Relaxed surfaces of La2TiO5 (Pnma)

Miller indices refer to the conventional cell with roughly a = 11.0 Å, b = 3.9 Å, c = 11.5 Å. A slab's termination, or an adsorbate's site, needn't be the most stable one. Unless it was free, the lattice is the bulk crystal's, which may come from another functional.

A (210) slab (24 La, 60 O and 12 Ti atoms), relaxed in r2SCAN:
96
Lattice="11.4347 0 0 0 13.548 0 0 0 24.0375" pbc="T T F"
O 2.902 1.863 7.776
O 2.816 8.637 7.776
O 11.118 1.471 8.095
O 7.165 1.666 8.106
O 6.034 8.245 8.095
O 9.987 8.44 8.106
O 8.004 4.621 8.339
O 1.125 5.113 8.273
O 9.148 11.395 8.339
O 4.593 11.887 8.273
La 5.039 0.637 8.734
Ti 1.41 1.278 8.654
La 3.166 4.12 8.713
La 0.678 7.411 8.734
Ti 4.308 8.052 8.654
La 2.552 10.894 8.713
La 8.95 0.276 8.888
La 8.202 7.05 8.888
La 10.673 3.881 8.996
La 6.479 10.655 8.996
Ti 7.25 3.229 9.16
Ti 9.902 10.003 9.16
O 5.327 3.09 9.391
O 3.867 6.449 9.382
O 0.391 9.864 9.391
O 1.85 13.223 9.382
O 10.253 6.122 9.732
O 6.899 12.896 9.732
O 8.865 2.472 9.867
O 1.43 2.618 9.913
O 8.287 9.246 9.867
O 4.288 9.392 9.913
O 4.54 0.687 11.074
O 3.084 4.226 11.054
O 1.177 7.461 11.074
O 2.633 11 11.054
O 7.138 3.957 11.174
O 10.014 10.731 11.174
O 9.513 0.14 11.281
O 7.639 6.914 11.281
O 11.043 3.76 11.394
O 6.109 10.534 11.394
Ti 1.459 3.535 11.759
La 3.27 6.531 11.807
Ti 4.258 10.309 11.759
La 2.448 13.305 11.807
La 5.025 2.925 11.914
La 0.692 9.699 11.914
La 10.743 6.128 12.123
La 6.409 12.902 12.123
La 8.987 2.521 12.231
La 8.165 9.295 12.231
Ti 7.176 5.517 12.278
Ti 9.976 12.291 12.278
O 5.326 5.292 12.644
O 0.391 12.066 12.644
O 1.922 2.138 12.756
O 3.796 8.912 12.756
O 1.42 5.095 12.864
O 4.297 11.869 12.864
O 6.894 1.591 12.963
O 8.801 4.827 12.984
O 10.258 8.365 12.963
O 8.351 11.601 12.984
O 7.147 6.434 14.125
O 10.005 13.208 14.125
O 3.148 6.58 14.17
O 2.569 13.354 14.17
O 4.536 2.93 14.306
O 1.181 9.704 14.306
O 11.044 5.962 14.647
O 6.108 12.736 14.647
O 9.585 2.603 14.655
O 7.567 9.377 14.655
Ti 1.533 5.823 14.877
Ti 4.185 12.597 14.877
La 4.956 5.172 15.041
La 0.761 11.946 15.041
La 2.485 2.002 15.149
La 3.232 8.776 15.149
La 6.396 1.641 15.304
La 8.883 4.933 15.325
La 10.756 8.415 15.304
La 8.269 11.707 15.325
Ti 10.025 1 15.384
Ti 7.127 7.774 15.384
O 2.286 4.431 15.698
O 3.431 11.205 15.698
O 6.842 3.939 15.764
O 10.31 10.713 15.764
O 4.27 0.612 15.931
O 0.317 0.807 15.942
O 1.448 7.386 15.931
O 5.4 7.581 15.942
O 8.533 0.415 16.261
O 8.619 7.189 16.261

A (210) slab with OH added as an adsorbate (1 H, 24 La, 61 O and 12 Ti atoms, net moment 1 μB), relaxed in r2SCAN with the first 48 atoms held:
98
Lattice="11.4347 0 0 0 13.548 0 0 0 24.0375" pbc="T T F"
O 2.902 1.863 6.526
O 2.816 8.637 6.526
O 11.118 1.471 6.845
O 6.034 8.245 6.845
O 7.165 1.666 6.856
O 9.987 8.44 6.856
O 1.125 5.113 7.023
O 4.593 11.887 7.023
O 8.004 4.621 7.089
O 9.148 11.395 7.089
Ti 1.41 1.278 7.404
Ti 4.308 8.052 7.404
La 5.039 0.637 7.484
La 3.166 4.12 7.463
La 0.678 7.411 7.484
La 2.552 10.894 7.463
La 8.95 0.276 7.638
La 8.202 7.05 7.638
La 10.673 3.881 7.746
La 6.479 10.655 7.746
Ti 7.25 3.229 7.91
Ti 9.902 10.003 7.91
O 5.327 3.09 8.141
O 3.867 6.449 8.132
O 0.391 9.864 8.141
O 1.85 13.223 8.132
O 10.253 6.122 8.482
O 6.899 12.896 8.482
O 8.865 2.472 8.617
O 8.287 9.246 8.617
O 1.43 2.618 8.663
O 4.288 9.392 8.663
O 4.54 0.687 9.824
O 3.084 4.226 9.804
O 1.177 7.461 9.824
O 2.633 11 9.804
O 7.138 3.957 9.924
O 10.014 10.731 9.924
O 9.513 0.14 10.031
O 7.639 6.914 10.031
O 11.043 3.76 10.144
O 6.109 10.534 10.144
Ti 1.459 3.535 10.509
Ti 4.258 10.309 10.509
La 3.27 6.531 10.557
La 2.448 13.305 10.557
La 5.025 2.925 10.664
La 0.692 9.699 10.664
La 10.731 6.106 10.888
La 6.398 12.899 10.877
La 8.988 2.515 10.959
Ti 7.19 5.513 11.045
La 8.153 9.254 10.989
Ti 9.949 12.284 11.026
O 5.326 5.278 11.39
O 1.967 2.132 11.479
O 3.798 8.915 11.509
O 0.334 12.111 11.469
O 1.43 5.093 11.618
O 4.294 11.863 11.612
O 6.877 1.569 11.711
O 10.256 8.369 11.702
O 8.794 4.821 11.768
O 8.361 11.61 11.779
O 7.119 6.478 12.83
O 3.171 6.582 12.92
O 2.566 13.334 12.909
O 10.059 13.294 12.941
O 4.541 2.926 13.05
O 1.181 9.704 13.049
O 10.039 2.644 13.091
O 11.072 5.973 13.391
O 7.638 9.34 13.433
O 6.084 12.684 13.418
Ti 1.556 5.819 13.624
Ti 4.165 12.579 13.635
La 5.006 5.181 13.772
La 2.486 2.017 13.869
La 3.237 8.766 13.902
La 0.774 11.933 13.856
La 6.346 1.622 14.019
La 10.754 8.383 14.048
Ti 7.173 7.722 14.147
La 8.262 11.634 14.095
La 9.03 4.779 14.178
Ti 10.183 1.343 14.291
O 6.897 3.902 14.411
O 2.303 4.432 14.447
O 3.39 11.198 14.467
O 10.311 10.704 14.557
O 8.555 0.435 14.66
O 4.25 0.597 14.681
O 0.437 0.795 14.674
O 1.464 7.391 14.68
O 5.445 7.555 14.721
O 8.671 7.103 15.002
O 9.819 2.786 15.633
H 9.718 2.57 16.562

A (210) slab with OH added as an adsorbate (1 H, 24 La, 61 O and 12 Ti atoms, net moment 1 μB), relaxed in r2SCAN with the first 48 atoms held:
98
Lattice="11.4347 0 0 0 13.548 0 0 0 24.0375" pbc="T T F"
O 2.902 1.863 6.526
O 2.816 8.637 6.526
O 11.118 1.471 6.845
O 6.034 8.245 6.845
O 7.165 1.666 6.856
O 9.987 8.44 6.856
O 1.125 5.113 7.023
O 4.593 11.887 7.023
O 8.004 4.621 7.089
O 9.148 11.395 7.089
Ti 1.41 1.278 7.404
Ti 4.308 8.052 7.404
La 5.039 0.637 7.484
La 3.166 4.12 7.463
La 0.678 7.411 7.484
La 2.552 10.894 7.463
La 8.95 0.276 7.638
La 8.202 7.05 7.638
La 10.673 3.881 7.746
La 6.479 10.655 7.746
Ti 7.25 3.229 7.91
Ti 9.902 10.003 7.91
O 5.327 3.09 8.141
O 3.867 6.449 8.132
O 0.391 9.864 8.141
O 1.85 13.223 8.132
O 10.253 6.122 8.482
O 6.899 12.896 8.482
O 8.865 2.472 8.617
O 8.287 9.246 8.617
O 1.43 2.618 8.663
O 4.288 9.392 8.663
O 4.54 0.687 9.824
O 3.084 4.226 9.804
O 1.177 7.461 9.824
O 2.633 11 9.804
O 7.138 3.957 9.924
O 10.014 10.731 9.924
O 9.513 0.14 10.031
O 7.639 6.914 10.031
O 11.043 3.76 10.144
O 6.109 10.534 10.144
Ti 1.459 3.535 10.509
Ti 4.258 10.309 10.509
La 3.27 6.531 10.557
La 2.448 13.305 10.557
La 5.025 2.925 10.664
La 0.692 9.699 10.664
La 6.416 12.907 10.846
La 10.74 6.139 10.876
La 8.992 2.52 10.981
Ti 7.177 5.516 11.028
La 8.174 9.286 10.988
Ti 9.985 12.29 11.032
O 5.33 5.292 11.392
O 0.388 12.066 11.404
O 1.927 2.138 11.507
O 3.802 8.92 11.515
O 1.421 5.095 11.613
O 4.303 11.89 11.607
O 6.896 1.593 11.709
O 8.804 4.826 11.736
O 10.254 8.359 11.732
O 8.343 11.596 11.723
O 7.149 6.44 12.874
O 3.162 6.57 12.913
O 9.981 13.186 12.884
O 2.558 13.343 12.926
O 1.184 9.68 13.019
O 4.544 2.931 13.054
O 9.585 2.585 13.408
O 11.056 5.949 13.409
O 7.51 9.399 13.401
O 6.123 12.742 13.382
Ti 1.551 5.788 13.609
Ti 4.186 12.598 13.598
La 4.966 5.182 13.79
La 2.49 1.996 13.899
La 3.209 8.771 13.929
La 0.824 11.913 13.853
La 6.4 1.665 14.047
La 8.164 11.747 14.035
Ti 10.021 0.978 14.136
La 8.89 4.939 14.072
Ti 7.128 7.784 14.133
La 10.831 8.366 14.121
O 2.304 4.401 14.438
O 3.456 11.205 14.416
O 6.85 3.945 14.517
O 10.192 10.733 14.562
O 4.282 0.609 14.661
O 0.315 0.782 14.697
O 1.481 7.325 14.68
O 5.409 7.568 14.704
O 8.514 0.41 15.01
O 8.634 7.203 15.001
O 0.521 10.153 15.715
H 0.067 10.411 16.525

A (210) slab (24 La, 60 O and 12 Ti atoms), relaxed in HSE06+D4 with the first 48 atoms held:
96
Lattice="11.4347 0 0 0 13.548 0 0 0 24.0375" pbc="T T F"
O 2.902 1.863 6.526
O 2.816 8.637 6.526
O 11.118 1.471 6.845
O 6.034 8.245 6.845
O 7.165 1.666 6.856
O 9.987 8.44 6.856
O 1.125 5.113 7.023
O 4.593 11.887 7.023
O 8.004 4.621 7.089
O 9.148 11.395 7.089
Ti 1.41 1.278 7.404
Ti 4.308 8.052 7.404
La 5.039 0.637 7.484
La 3.166 4.12 7.463
La 0.678 7.411 7.484
La 2.552 10.894 7.463
La 8.95 0.276 7.638
La 8.202 7.05 7.638
La 10.673 3.881 7.746
La 6.479 10.655 7.746
Ti 7.25 3.229 7.91
Ti 9.902 10.003 7.91
O 5.327 3.09 8.141
O 3.867 6.449 8.132
O 0.391 9.864 8.141
O 1.85 13.223 8.132
O 10.253 6.122 8.482
O 6.899 12.896 8.482
O 8.865 2.472 8.617
O 8.287 9.246 8.617
O 1.43 2.618 8.663
O 4.288 9.392 8.663
O 4.54 0.687 9.824
O 3.084 4.226 9.804
O 1.177 7.461 9.824
O 2.633 11 9.804
O 7.138 3.957 9.924
O 10.014 10.731 9.924
O 9.513 0.14 10.031
O 7.639 6.914 10.031
O 11.043 3.76 10.144
O 6.109 10.534 10.144
Ti 1.459 3.535 10.509
Ti 4.258 10.309 10.509
La 3.27 6.531 10.557
La 2.448 13.305 10.557
La 5.025 2.925 10.664
La 0.692 9.699 10.664
La 10.755 6.128 10.848
La 6.397 12.902 10.848
La 8.97 2.539 10.954
Ti 7.179 5.522 11.005
La 8.182 9.313 10.954
Ti 9.973 12.296 11.005
O 5.334 5.294 11.362
O 0.384 12.068 11.362
O 1.914 2.142 11.492
O 3.803 8.916 11.492
O 1.42 5.101 11.586
O 4.297 11.875 11.586
O 6.886 1.589 11.684
O 8.805 4.837 11.694
O 10.266 8.363 11.684
O 8.348 11.611 11.694
O 7.143 6.41 12.842
O 10.009 13.184 12.842
O 3.157 6.56 12.894
O 2.56 13.334 12.894
O 4.53 2.938 13.019
O 1.187 9.712 13.019
O 9.595 2.59 13.347
O 11.049 5.959 13.348
O 7.557 9.364 13.347
O 6.103 12.733 13.348
Ti 1.526 5.807 13.577
Ti 4.192 12.581 13.577
La 4.987 5.175 13.729
La 0.73 11.949 13.729
La 2.493 1.988 13.854
La 3.225 8.762 13.854
La 6.382 1.635 13.995
La 8.884 4.932 14.008
La 10.77 8.409 13.995
La 8.268 11.706 14.008
Ti 10.019 0.995 14.073
Ti 7.133 7.769 14.073
O 6.856 3.928 14.437
O 2.226 4.409 14.39
O 10.296 10.702 14.437
O 3.491 11.183 14.39
O 4.276 0.611 14.609
O 0.296 0.802 14.63
O 1.441 7.385 14.609
O 5.422 7.576 14.63
O 8.531 0.412 14.935
O 8.621 7.186 14.935

A (210) slab with OH added as an adsorbate (1 H, 24 La, 61 O and 12 Ti atoms, net moment 1 μB), relaxed in HSE06+D4 with the first 48 atoms held:
98
Lattice="11.4347 0 0 0 13.548 0 0 0 24.0375" pbc="T T F"
O 2.902 1.863 6.526
O 2.816 8.637 6.526
O 11.118 1.471 6.845
O 6.034 8.245 6.845
O 7.165 1.666 6.856
O 9.987 8.44 6.856
O 1.125 5.113 7.023
O 4.593 11.887 7.023
O 8.004 4.621 7.089
O 9.148 11.395 7.089
Ti 1.41 1.278 7.404
Ti 4.308 8.052 7.404
La 5.039 0.637 7.484
La 3.166 4.12 7.463
La 0.678 7.411 7.484
La 2.552 10.894 7.463
La 8.95 0.276 7.638
La 8.202 7.05 7.638
La 10.673 3.881 7.746
La 6.479 10.655 7.746
Ti 7.25 3.229 7.91
Ti 9.902 10.003 7.91
O 5.327 3.09 8.141
O 3.867 6.449 8.132
O 0.391 9.864 8.141
O 1.85 13.223 8.132
O 10.253 6.122 8.482
O 6.899 12.896 8.482
O 8.865 2.472 8.617
O 8.287 9.246 8.617
O 1.43 2.618 8.663
O 4.288 9.392 8.663
O 4.54 0.687 9.824
O 3.084 4.226 9.804
O 1.177 7.461 9.824
O 2.633 11 9.804
O 7.138 3.957 9.924
O 10.014 10.731 9.924
O 9.513 0.14 10.031
O 7.639 6.914 10.031
O 11.043 3.76 10.144
O 6.109 10.534 10.144
Ti 1.459 3.535 10.509
Ti 4.258 10.309 10.509
La 3.27 6.531 10.557
La 2.448 13.305 10.557
La 5.025 2.925 10.664
La 0.692 9.699 10.664
La 6.402 12.908 10.821
La 10.752 6.141 10.851
La 8.977 2.538 10.956
Ti 7.181 5.522 11.006
La 8.193 9.305 10.963
Ti 9.983 12.297 11.012
O 5.337 5.292 11.359
O 0.382 12.066 11.374
O 1.92 2.142 11.492
O 3.812 8.922 11.499
O 1.421 5.1 11.585
O 4.301 11.893 11.58
O 6.886 1.591 11.68
O 8.807 4.837 11.697
O 10.264 8.357 11.7
O 8.338 11.609 11.683
O 7.145 6.416 12.839
O 9.985 13.166 12.847
O 3.172 6.548 12.887
O 2.553 13.325 12.9
O 4.536 2.939 13.018
O 1.196 9.682 12.98
O 9.606 2.574 13.348
O 7.503 9.387 13.344
O 6.114 12.739 13.338
O 11.063 5.948 13.363
Ti 1.545 5.774 13.563
Ti 4.19 12.585 13.553
La 4.998 5.185 13.729
La 0.806 11.909 13.794
La 2.493 1.984 13.854
La 3.21 8.756 13.877
La 6.385 1.659 13.99
La 8.891 4.938 14.009
La 8.156 11.754 13.969
Ti 10.02 0.973 14.074
Ti 7.135 7.78 14.072
La 10.845 8.359 14.062
O 6.865 3.932 14.439
O 2.242 4.379 14.384
O 3.496 11.187 14.359
O 10.183 10.712 14.459
O 4.283 0.608 14.593
O 0.297 0.773 14.635
O 1.482 7.325 14.61
O 5.43 7.563 14.64
O 8.511 0.409 14.929
O 8.637 7.2 14.922
O 0.466 10.185 15.648
H 0.006 10.439 16.452
